Relaxed structures from a DFT study of Zr on Ge's site at the coherent twin boundary on (111) in Ge (Fd-3m)

They can include metastable forms, forms that only their symmetry keeps from distorting, and reference structures, such as a clean host or a free molecule. Many lattices were held, and may come from another functional. Learned potentials proposed many of the starting structures, and made any amorphous part.

A periodic cell with the fault and a point defect at one site (239 Ge and 1 Zr atoms), relaxed in r2SCAN:
240
Lattice="12.0491 -6.9566 0 0 13.9131 0 0 0 32.8123" pbc="T T T"
Zr 11.281 6.513 0.31
Ge 6.044 -3.465 2.448
Ge 4.049 0.004 2.442
Ge 8.057 0.021 2.447
Ge 2.029 3.504 2.442
Ge 6.035 3.483 2.445
Ge 10.079 3.507 2.432
Ge 0.022 6.965 2.448
Ge 4.047 6.965 2.447
Ge 8.077 6.974 2.431
Ge 10.055 -3.464 2.45
Ge 2.028 10.439 2.45
Ge 0.209 0.119 2.623
Ge 8.053 -4.624 3.267
Ge 6.057 -1.144 3.269
Ge 10.063 -1.144 3.268
Ge 4.027 2.324 3.269
Ge 8.057 2.346 3.257
Ge 2.038 5.816 3.269
Ge 6.061 5.804 3.256
Ge 10.125 5.845 3.259
Ge 0.023 9.285 3.267
Ge 4.042 9.286 3.268
Ge 2.112 -1.184 3.361
Ge 0.032 2.42 3.361
Ge 8.049 -4.626 5.725
Ge 6.049 -1.149 5.727
Ge 10.061 -1.145 5.727
Ge 4.037 2.33 5.724
Ge 8.056 2.335 5.715
Ge 2.03 5.811 5.727
Ge 6.05 5.808 5.715
Ge 10.077 5.817 5.725
Ge 0.019 9.283 5.725
Ge 4.039 9.284 5.727
Ge 2.061 -1.169 5.794
Ge 0.019 2.368 5.794
Ge 8.056 -2.306 6.549
Ge 6.048 1.173 6.544
Ge 10.058 1.173 6.546
Ge 4.04 4.65 6.544
Ge 8.06 4.653 6.538
Ge 2.031 8.128 6.549
Ge 6.045 8.122 6.546
Ge 10.059 -5.778 6.555
Ge 4.066 -2.323 6.587
Ge 2.033 1.173 6.56
Ge 0.022 4.682 6.587
Ge 0.027 11.599 6.555
Ge 10.052 -5.792 9.033
Ge 8.049 -2.313 9.029
Ge 2.025 1.168 9.036
Ge 6.04 1.167 9.025
Ge 10.053 1.168 9.026
Ge 4.032 4.646 9.025
Ge 8.05 4.647 9.022
Ge 2.023 8.126 9.029
Ge 6.039 8.121 9.026
Ge 0.012 11.6 9.033
Ge 4.044 -2.319 9.055
Ge 0.014 4.66 9.055
Ge 8.045 2.328 9.847
Ge 6.039 5.802 9.847
Ge 8.043 -4.632 9.851
Ge 2.023 -1.156 9.851
Ge 6.045 -1.149 9.859
Ge 10.048 -1.147 9.86
Ge 0.012 2.328 9.851
Ge 4.032 2.327 9.851
Ge 2.028 5.809 9.859
Ge 10.053 5.803 9.854
Ge 0.011 9.28 9.851
Ge 4.031 9.274 9.86
Ge 8.04 -4.634 12.306
Ge 2.016 -1.156 12.306
Ge 6.036 -1.153 12.312
Ge 10.046 -1.153 12.312
Ge 0.007 2.323 12.306
Ge 4.026 2.324 12.305
Ge 8.041 2.324 12.303
Ge 2.02 5.803 12.312
Ge 6.034 5.801 12.303
Ge 10.049 5.801 12.308
Ge 0.008 9.279 12.306
Ge 4.025 9.275 12.312
Ge 6.031 -3.475 13.124
Ge 10.047 -3.475 13.123
Ge 0.007 0.003 13.123
Ge 4.023 0.004 13.122
Ge 8.039 0.007 13.129
Ge 2.015 3.481 13.122
Ge 6.033 3.482 13.121
Ge 10.047 3.481 13.123
Ge 0.007 6.96 13.124
Ge 4.026 6.958 13.129
Ge 8.039 6.96 13.123
Ge 2.015 10.437 13.123
Ge 10.04 -3.479 15.58
Ge 0 0 15.58
Ge 4.016 0 15.58
Ge 8.032 0.001 15.584
Ge 12.048 -0.001 15.581
Ge 2.008 3.477 15.579
Ge 6.025 3.478 15.578
Ge 10.04 3.478 15.581
Ge 4.018 6.955 15.584
Ge 8.032 6.956 15.58
Ge 2.007 10.434 15.58
Ge 6.024 10.433 15.581
Ge 8.03 -2.321 16.396
Ge 12.047 -2.321 16.397
Ge 2.006 1.158 16.398
Ge 6.022 1.16 16.396
Ge 10.039 1.159 16.4
Ge 4.015 4.635 16.396
Ge 8.031 4.636 16.398
Ge 12.047 4.636 16.398
Ge 2.006 8.114 16.396
Ge 6.024 8.113 16.4
Ge 10.039 8.114 16.398
Ge 4.014 11.593 16.397
Ge 8.022 -2.326 18.852
Ge 12.04 -2.325 18.854
Ge 2 1.154 18.855
Ge 6.015 1.156 18.852
Ge 10.03 1.155 18.858
Ge 4.009 4.631 18.852
Ge 8.024 4.633 18.856
Ge 12.041 4.632 18.855
Ge 1.997 8.11 18.852
Ge 6.016 8.108 18.858
Ge 10.032 8.111 18.855
Ge 4.007 11.589 18.854
Ge 12.039 -4.644 19.671
Ge 6.014 -1.163 19.666
Ge 10.028 -1.167 19.667
Ge 4.007 2.313 19.67
Ge 8.02 2.314 19.675
Ge 12.038 2.313 19.672
Ge 2 5.79 19.666
Ge 6.014 5.788 19.675
Ge 10.031 5.791 19.672
Ge 4.004 9.268 19.667
Ge 8.022 9.268 19.672
Ge 1.998 12.748 19.671
Ge 12.034 -4.646 22.126
Ge 6.01 -1.163 22.119
Ge 10.022 -1.171 22.119
Ge 4.001 2.31 22.123
Ge 8.011 2.311 22.131
Ge 12.032 2.307 22.127
Ge 1.998 5.785 22.119
Ge 6.007 5.782 22.131
Ge 10.025 5.788 22.126
Ge 3.997 9.265 22.119
Ge 8.014 9.266 22.127
Ge 1.993 12.745 22.126
Ge 10.023 -3.489 22.945
Ge 4 -0.007 22.944
Ge 8.017 -0.01 22.948
Ge 12.033 -0.02 22.931
Ge 1.994 3.467 22.944
Ge 10.02 3.467 22.946
Ge 4 6.947 22.948
Ge 8.013 6.944 22.946
Ge 12.032 6.947 22.946
Ge 1.991 10.424 22.945
Ge 5.999 10.431 22.931
Ge 6 3.464 22.965
Ge 10.014 -3.493 25.423
Ge 3.994 -0.01 25.421
Ge 8.009 -0.014 25.427
Ge 12.027 -0.036 25.403
Ge 1.989 3.463 25.421
Ge 10.011 3.461 25.424
Ge 3.993 6.943 25.427
Ge 8.004 6.939 25.424
Ge 12.029 6.944 25.424
Ge 1.982 10.419 25.423
Ge 5.983 10.433 25.402
Ge 5.983 3.454 25.45
Ge 12.031 -4.647 26.239
Ge 6 -1.168 26.247
Ge 10.018 -1.175 26.246
Ge 12.023 2.279 26.207
Ge 1.988 5.779 26.247
Ge 10.019 5.784 26.242
Ge 3.991 9.262 26.245
Ge 7.985 9.272 26.207
Ge 1.992 12.742 26.238
Ge 3.97 2.292 26.286
Ge 8.003 2.304 26.255
Ge 5.997 5.779 26.254
Ge 12.02 2.252 28.648
Ge 7.961 9.283 28.648
Ge 12.041 -4.653 28.691
Ge 5.992 -1.167 28.704
Ge 10.017 -1.178 28.703
Ge 7.991 2.301 28.712
Ge 1.986 5.772 28.704
Ge 5.989 5.769 28.712
Ge 10.018 5.783 28.698
Ge 3.988 9.263 28.703
Ge 1.991 12.753 28.69
Ge 3.928 2.267 28.758
Ge 12.044 4.569 29.406
Ge 9.978 8.145 29.406
Ge 8.002 -2.325 29.514
Ge 12.025 -2.336 29.524
Ge 5.975 1.148 29.536
Ge 10.007 1.143 29.515
Ge 3.983 4.6 29.536
Ge 8.012 4.626 29.516
Ge 1.988 8.092 29.514
Ge 5.994 8.095 29.514
Ge 3.99 11.581 29.524
Ge 1.919 1.107 29.657
Ge 10.006 -5.582 31.82
Ge 0.169 11.456 31.819
Ge 4.021 -2.314 31.986
Ge 7.987 -2.266 31.976
Ge 5.924 1.154 31.996
Ge 10.019 1.153 31.976
Ge 0.007 4.638 31.986
Ge 3.962 4.552 31.996
Ge 8.038 4.64 31.976
Ge 2.031 8.048 31.975
Ge 6.008 8.099 31.976
Ge 1.596 0.921 32.151
Ge 9.998 -3.366 32.8
Ge 3.859 0.012 32.797
Ge 7.967 0.038 32.801
Ge 12.043 -0.002 32.801
Ge 1.94 3.335 32.797
Ge 6.013 3.471 32.8
Ge 10.089 3.49 32.764
Ge 4.017 6.879 32.801
Ge 8.067 6.992 32.764
Ge 2.085 10.34 32.8
Ge 6.021 10.429 32.801

A periodic cell with the fault and a point defect at one site (239 Ge and 1 Zr atoms), relaxed in r2SCAN:
240
Lattice="12.0491 -6.9566 0 0 13.9131 0 0 0 32.8123" pbc="T T T"
Ge 6.024 -3.478 2.44
Ge 10.02 -3.466 2.407
Ge 4.019 -0.002 2.442
Ge 8.033 0.001 2.44
Ge 2.009 3.48 2.442
Ge 6.049 3.49 2.407
Ge 10.045 3.478 2.44
Ge 0.001 6.953 2.44
Ge 4.019 6.953 2.44
Ge 8.036 6.957 2.44
Ge 2.01 10.408 2.407
Ge -0.001 13.911 2.442
Ge 12.02 -4.62 3.221
Ge 4.05 2.336 3.22
Ge 2.01 12.717 3.221
Ge 8.032 -4.637 3.258
Ge 6.027 -1.16 3.263
Ge 10.041 -1.158 3.257
Ge 8.038 2.32 3.257
Ge 2.011 5.797 3.263
Ge 6.03 5.799 3.258
Ge 10.042 5.796 3.263
Ge 0.002 9.271 3.258
Ge 4.019 9.271 3.257
Ge 11.926 -4.567 5.662
Ge 6.023 -1.159 5.721
Ge 10.02 -1.137 5.716
Ge 8.064 2.327 5.716
Ge 12.045 2.288 5.717
Ge 4.145 2.39 5.661
Ge 2.009 5.793 5.721
Ge 6.049 5.818 5.716
Ge 10.044 5.797 5.721
Ge 4.026 9.244 5.715
Ge 8.006 9.285 5.716
Ge 2.01 12.612 5.663
Ge 8.03 -2.316 6.544
Ge 12.021 -2.283 6.542
Ge 6.072 1.166 6.543
Ge 10.043 1.159 6.55
Ge 8.038 4.639 6.545
Ge 12.035 4.595 6.543
Ge 4.047 4.672 6.542
Ge 2.011 8.11 6.544
Ge 6.027 8.116 6.549
Ge 9.997 8.122 6.543
Ge 4.034 11.55 6.543
Zr 2.011 1.162 6.582
Ge 10.039 -5.793 9.026
Ge 8.033 -2.319 9.023
Ge 12.045 -2.32 9.025
Ge 6.028 1.164 9.026
Ge 10.042 1.158 9.027
Ge 4.024 4.636 9.025
Ge 8.036 4.637 9.023
Ge 2.01 8.114 9.023
Ge 6.026 8.115 9.027
Ge 0.005 11.588 9.026
Ge 4.015 11.589 9.025
Ge 2.009 1.158 9.191
Ge 8.031 -4.637 9.85
Ge 6.024 -1.16 9.842
Ge 2.009 5.794 9.841
Ge 10.043 5.797 9.842
Ge 12.023 -4.623 9.896
Ge 10.038 -1.161 9.85
Ge 4.042 2.332 9.896
Ge 8.035 2.319 9.85
Ge 6.028 5.796 9.85
Ge 0.002 9.271 9.85
Ge 4.016 9.272 9.85
Ge 2.009 12.722 9.896
Ge 8.032 -4.636 12.307
Ge 12.03 -4.626 12.343
Ge 6.025 -1.159 12.301
Ge 10.039 -1.159 12.308
Ge 4.039 2.33 12.343
Ge 8.038 2.321 12.308
Ge 2.011 5.794 12.3
Ge 6.03 5.797 12.308
Ge 10.045 5.797 12.301
Ge 0.003 9.271 12.308
Ge 4.017 9.271 12.308
Ge 2.01 12.729 12.343
Ge 6.023 -3.478 13.122
Ge 10.025 -3.47 13.147
Ge 4.019 -0.002 13.129
Ge 8.031 0.001 13.123
Ge 2.009 3.479 13.128
Ge 6.042 3.486 13.147
Ge 10.045 3.478 13.123
Ge 0.001 6.952 13.121
Ge 4.018 6.952 13.123
Ge 8.037 6.957 13.122
Ge 2.01 10.415 13.148
Ge -0.001 13.911 13.128
Ge 6.025 -3.478 15.581
Ge 10.034 -3.474 15.599
Ge 4.02 -0.002 15.585
Ge 8.033 0 15.582
Ge 2.01 3.48 15.585
Ge 6.036 3.483 15.599
Ge 10.044 3.478 15.582
Ge 0.002 6.954 15.58
Ge 4.018 6.954 15.582
Ge 8.036 6.956 15.581
Ge 2.01 10.423 15.599
Ge 0 13.911 15.585
Ge 10.041 -5.798 16.403
Ge 8.026 -2.316 16.408
Ge 2.009 1.158 16.398
Ge 6.027 1.159 16.403
Ge 10.042 1.158 16.397
Ge 0 4.637 16.403
Ge 4.019 4.637 16.403
Ge 8.042 4.641 16.409
Ge 2.009 8.106 16.409
Ge 6.026 8.115 16.397
Ge 0.001 11.592 16.403
Ge 4.018 11.592 16.403
Ge 10.042 -5.798 18.859
Ge 4.019 -2.321 18.86
Ge 8.031 -2.318 18.863
Ge 2.011 1.158 18.856
Ge 6.027 1.158 18.86
Ge 10.043 1.158 18.855
Ge 0.002 4.637 18.859
Ge 4.019 4.637 18.86
Ge 8.039 4.639 18.864
Ge 2.01 8.11 18.864
Ge 6.027 8.115 18.856
Ge 0.002 11.593 18.859
Ge 8.033 -4.639 19.674
Ge 2.01 -1.161 19.673
Ge 6.024 -1.16 19.68
Ge 10.042 -1.16 19.674
Ge 0.001 2.317 19.673
Ge 4.018 2.317 19.674
Ge 8.035 2.318 19.674
Ge 2.01 5.793 19.679
Ge 6.027 5.796 19.674
Ge 10.045 5.797 19.679
Ge 0.001 9.273 19.674
Ge 4.018 9.273 19.674
Ge 8.035 -4.638 22.128
Ge 2.012 -1.16 22.127
Ge 6.027 -1.16 22.132
Ge 10.044 -1.16 22.128
Ge 0.003 2.318 22.127
Ge 4.019 2.318 22.128
Ge 8.036 2.318 22.128
Ge 2.011 5.795 22.132
Ge 6.028 5.797 22.128
Ge 10.045 5.797 22.131
Ge 0.003 9.274 22.128
Ge 4.019 9.274 22.128
Ge 6.026 -3.48 22.949
Ge 10.043 -3.48 22.948
Ge 0.004 0 22.948
Ge 4.017 -0.001 22.949
Ge 8.035 -0.001 22.949
Ge 2.01 3.475 22.949
Ge 6.027 3.477 22.948
Ge 10.043 3.477 22.949
Ge 0.002 6.955 22.949
Ge 4.019 6.955 22.949
Ge 8.035 6.956 22.949
Ge 2.01 10.433 22.948
Ge 6.026 -3.48 25.426
Ge 10.043 -3.48 25.426
Ge 0.004 0 25.424
Ge 4.017 0 25.425
Ge 8.035 -0.001 25.426
Ge 2.01 3.475 25.425
Ge 6.026 3.477 25.426
Ge 10.043 3.477 25.425
Ge 0.002 6.955 25.425
Ge 4.019 6.955 25.425
Ge 8.034 6.956 25.425
Ge 2.01 10.434 25.426
Ge 8.036 -4.639 26.246
Ge 2.011 -1.16 26.247
Ge 6.026 -1.159 26.242
Ge 10.044 -1.16 26.246
Ge 0.003 2.318 26.248
Ge 4.019 2.318 26.248
Ge 8.036 2.318 26.246
Ge 2.011 5.794 26.242
Ge 6.027 5.797 26.246
Ge 10.046 5.798 26.241
Ge 0.002 9.275 26.246
Ge 4.019 9.275 26.246
Ge 8.034 -4.639 28.701
Ge 2.01 -1.16 28.702
Ge 6.023 -1.159 28.694
Ge 10.042 -1.16 28.701
Ge 0.002 2.317 28.702
Ge 4.018 2.317 28.702
Ge 8.035 2.318 28.7
Ge 2.01 5.792 28.694
Ge 6.027 5.796 28.7
Ge 10.046 5.798 28.693
Ge 0.002 9.273 28.7
Ge 4.018 9.273 28.7
Ge 10.043 -5.798 29.516
Ge 4.019 -2.32 29.516
Ge 8.03 -2.317 29.509
Ge 2.011 1.158 29.521
Ge 6.027 1.158 29.516
Ge 10.043 1.159 29.518
Ge 0.003 4.637 29.516
Ge 4.019 4.637 29.516
Ge 8.041 4.64 29.509
Ge 2.01 8.109 29.509
Ge 6.027 8.115 29.518
Ge 0.002 11.593 29.515
Ge 10.042 -5.797 31.973
Ge 4.018 -2.32 31.973
Ge 8.024 -2.314 31.962
Ge 2.01 1.158 31.979
Ge 6.027 1.159 31.972
Ge 10.043 1.158 31.976
Ge 0.001 4.637 31.973
Ge 4.019 4.636 31.973
Ge 8.046 4.643 31.962
Ge 2.01 8.103 31.963
Ge 6.026 8.115 31.976
Ge 0.002 11.593 31.972
Ge 6.025 -3.479 32.793
Ge 10.03 -3.471 32.769
Ge 0.001 -0.001 32.795
Ge 4.019 -0.001 32.796
Ge 8.034 0.001 32.793
Ge 2.011 3.478 32.796
Ge 6.04 3.485 32.77
Ge 10.046 3.478 32.793
Ge 0.002 6.954 32.793
Ge 4.019 6.954 32.793
Ge 8.037 6.957 32.793
Ge 2.011 10.42 32.77

A periodic cell with the fault and a point defect at one site (239 Ge and 1 Zr atoms), relaxed in r2SCAN:
240
Lattice="12.0491 -6.9566 0 0 13.9131 0 0 0 32.8123" pbc="T T T"
Ge 12.047 -6.956 2.444
Ge 6.024 -3.475 2.439
Ge 10.042 -3.477 2.439
Ge 4.017 -0.011 2.413
Ge 8.036 0 2.445
Ge 1.998 3.486 2.414
Ge 6.035 3.486 2.413
Ge 10.039 3.48 2.44
Ge 0 6.957 2.44
Ge 4.017 6.962 2.444
Ge 8.032 6.957 2.44
Ge 2.009 10.438 2.439
Ge 4.018 2.321 3.172
Ge 8.033 -4.636 3.254
Ge 2.008 -1.158 3.259
Ge 6.027 -1.158 3.26
Ge 10.044 -1.159 3.264
Ge -0.001 2.32 3.26
Ge 8.035 2.32 3.26
Ge 2.01 5.801 3.26
Ge 6.025 5.801 3.26
Ge 10.04 5.798 3.263
Ge 0.001 9.278 3.254
Ge 4.017 9.281 3.263
Ge 8.033 -4.636 5.709
Ge 11.989 -4.64 5.72
Ge 6.059 -1.207 5.72
Ge 10.047 -1.161 5.721
Ge 8.093 2.317 5.72
Ge 10.037 5.797 5.721
Ge 1.982 5.855 5.721
Ge 6.051 5.853 5.72
Ge 0 9.278 5.709
Ge 4.016 9.285 5.721
Ge 1.975 12.706 5.72
Zr 4.016 2.321 5.821
Ge 4.018 -2.313 6.549
Ge 8.06 -2.346 6.546
Ge 10.079 1.152 6.545
Ge 0.004 4.639 6.549
Ge 8.032 4.639 6.549
Ge 12.023 4.612 6.546
Ge 10.004 8.109 6.546
Ge 1.997 8.157 6.546
Ge 6.035 8.156 6.545
Ge 1.845 1.068 6.595
Ge 6.188 1.068 6.596
Ge 4.017 4.828 6.595
Ge 4.017 -2.317 9.028
Ge 8.037 -2.322 9.025
Ge 10.047 1.16 9.024
Ge 0 4.64 9.029
Ge 8.033 4.64 9.029
Ge 12.045 4.635 9.025
Ge 2.006 8.125 9.025
Ge 6.027 8.124 9.024
Ge 10.035 8.117 9.025
Ge 1.97 1.139 9.052
Ge 6.064 1.139 9.052
Ge 4.016 4.686 9.052
Ge 10.04 -1.158 9.85
Ge 4.016 2.321 9.807
Ge 10.04 5.799 9.85
Ge 4.016 9.277 9.85
Ge 8.032 -4.636 9.853
Ge 12.032 -4.63 9.865
Ge 6.027 -1.175 9.865
Ge 8.049 2.326 9.865
Ge 1.994 5.811 9.865
Ge 6.037 5.811 9.865
Ge -0.001 9.277 9.853
Ge 2.004 12.738 9.865
Ge 8.033 -4.635 12.309
Ge 12.043 -4.632 12.316
Ge 6.026 -1.164 12.317
Ge 10.04 -1.156 12.307
Ge 4.017 2.321 12.277
Ge 8.04 2.325 12.316
Ge 2.002 5.804 12.317
Ge 6.031 5.804 12.316
Ge 10.042 5.801 12.306
Ge 0 9.279 12.308
Ge 4.017 9.277 12.306
Ge 2.008 12.749 12.316
Ge 10.036 -3.473 13.13
Ge -0.001 0.002 13.124
Ge 4.016 0.006 13.117
Ge 8.033 0.002 13.125
Ge 12.044 0.005 13.13
Ge 2.011 3.478 13.117
Ge 6.02 3.478 13.117
Ge 10.045 3.484 13.13
Ge 4.016 6.959 13.125
Ge 8.037 6.961 13.13
Ge 2.008 10.431 13.13
Ge 6.024 10.431 13.13
Ge 6.025 -3.479 15.586
Ge 10.039 -3.474 15.586
Ge 0 0.003 15.582
Ge 4.016 0.005 15.576
Ge 8.033 0.003 15.583
Ge 12.047 0.004 15.586
Ge 2.01 3.48 15.576
Ge 6.023 3.48 15.576
Ge 10.044 3.482 15.586
Ge 4.017 6.959 15.583
Ge 8.035 6.96 15.586
Ge 2.008 10.434 15.586
Ge 10.042 -5.794 16.402
Ge 4.016 -2.315 16.397
Ge 8.03 -2.316 16.402
Ge 2.008 1.162 16.397
Ge 6.023 1.162 16.397
Ge 10.039 1.163 16.402
Ge 0 4.639 16.396
Ge 4.016 4.639 16.397
Ge 8.031 4.639 16.396
Ge 2.008 8.116 16.402
Ge 6.024 8.116 16.402
Ge 0.001 11.597 16.402
Ge 10.042 -5.794 18.858
Ge 4.016 -2.315 18.854
Ge 8.032 -2.316 18.858
Ge 2.008 1.162 18.855
Ge 6.024 1.162 18.855
Ge 10.04 1.162 18.858
Ge 0 4.64 18.854
Ge 4.016 4.64 18.855
Ge 8.032 4.64 18.854
Ge 2.008 8.118 18.858
Ge 6.024 8.117 18.858
Ge 0.001 11.597 18.858
Ge 8.032 -4.636 19.673
Ge 2.008 -1.157 19.672
Ge 6.023 -1.156 19.673
Ge 10.041 -1.158 19.672
Ge 0 2.322 19.673
Ge 4.015 2.321 19.672
Ge 8.031 2.321 19.673
Ge 2.007 5.798 19.673
Ge 6.024 5.798 19.673
Ge 10.039 5.799 19.672
Ge -0.001 9.278 19.673
Ge 4.015 9.278 19.672
Ge 8.033 -4.635 22.127
Ge 2.01 -1.157 22.126
Ge 6.024 -1.157 22.127
Ge 10.042 -1.157 22.127
Ge 0.001 2.322 22.127
Ge 4.017 2.321 22.127
Ge 8.033 2.322 22.127
Ge 2.009 5.799 22.127
Ge 6.025 5.799 22.127
Ge 10.041 5.799 22.126
Ge 0 9.278 22.127
Ge 4.017 9.278 22.126
Ge 6.025 -3.476 22.947
Ge 10.041 -3.477 22.947
Ge 0 0.002 22.945
Ge 4.016 0.002 22.948
Ge 8.032 0.002 22.945
Ge 2.008 3.48 22.949
Ge 6.024 3.48 22.948
Ge 10.04 3.48 22.947
Ge 0 6.959 22.947
Ge 4.016 6.958 22.945
Ge 8.032 6.958 22.947
Ge 2.008 10.437 22.947
Ge 6.025 -3.477 25.425
Ge 10.041 -3.477 25.425
Ge 0.001 0.002 25.421
Ge 4.016 0.001 25.426
Ge 8.032 0.002 25.422
Ge 2.008 3.479 25.426
Ge 6.024 3.479 25.426
Ge 10.041 3.48 25.425
Ge 0 6.958 25.424
Ge 4.016 6.956 25.422
Ge 8.033 6.958 25.425
Ge 2.008 10.436 25.424
Ge 8.034 -4.636 26.246
Ge 2.009 -1.158 26.245
Ge 6.026 -1.158 26.245
Ge 10.039 -1.157 26.242
Ge 0.001 2.32 26.245
Ge 4.017 2.32 26.248
Ge 8.034 2.32 26.245
Ge 2.009 5.799 26.245
Ge 6.025 5.799 26.245
Ge 10.044 5.8 26.242
Ge 0.001 9.277 26.245
Ge 4.017 9.275 26.242
Ge 8.033 -4.636 28.701
Ge 2.008 -1.158 28.699
Ge 6.025 -1.158 28.7
Ge 10.036 -1.155 28.695
Ge -0.001 2.32 28.7
Ge 4.016 2.32 28.703
Ge 8.033 2.32 28.7
Ge 2.008 5.799 28.699
Ge 6.024 5.799 28.699
Ge 10.045 5.801 28.695
Ge 0 9.277 28.7
Ge 4.016 9.272 28.695
Ge 10.042 -5.795 29.518
Ge 8.033 -2.317 29.518
Ge 12.044 -2.314 29.507
Ge 2.008 1.161 29.519
Ge 6.026 1.161 29.519
Ge 10.041 1.162 29.518
Ge 4.017 4.64 29.518
Ge 8.039 4.643 29.507
Ge 2.009 8.117 29.517
Ge 6.025 8.117 29.517
Ge 0.001 11.596 29.517
Ge 4.017 11.59 29.506
Ge 10.042 -5.794 31.976
Ge 8.031 -2.316 31.976
Ge 12.039 -2.311 31.961
Ge 2.007 1.16 31.977
Ge 6.026 1.16 31.977
Ge 10.04 1.163 31.976
Ge 4.017 4.641 31.976
Ge 8.043 4.646 31.961
Ge 2.008 8.116 31.975
Ge 6.025 8.116 31.976
Ge 0.002 11.597 31.975
Ge 4.017 11.584 31.96
Ge 6.025 -3.478 32.792
Ge 10.04 -3.474 32.792
Ge 0 0.002 32.797
Ge 4.018 -0.015 32.773
Ge 8.035 0.002 32.797
Ge 1.995 3.489 32.774
Ge 6.04 3.489 32.773
Ge 10.043 3.482 32.792
Ge -0.001 6.959 32.792
Ge 4.017 6.959 32.797
Ge 8.036 6.959 32.792
Ge 2.009 10.435 32.792
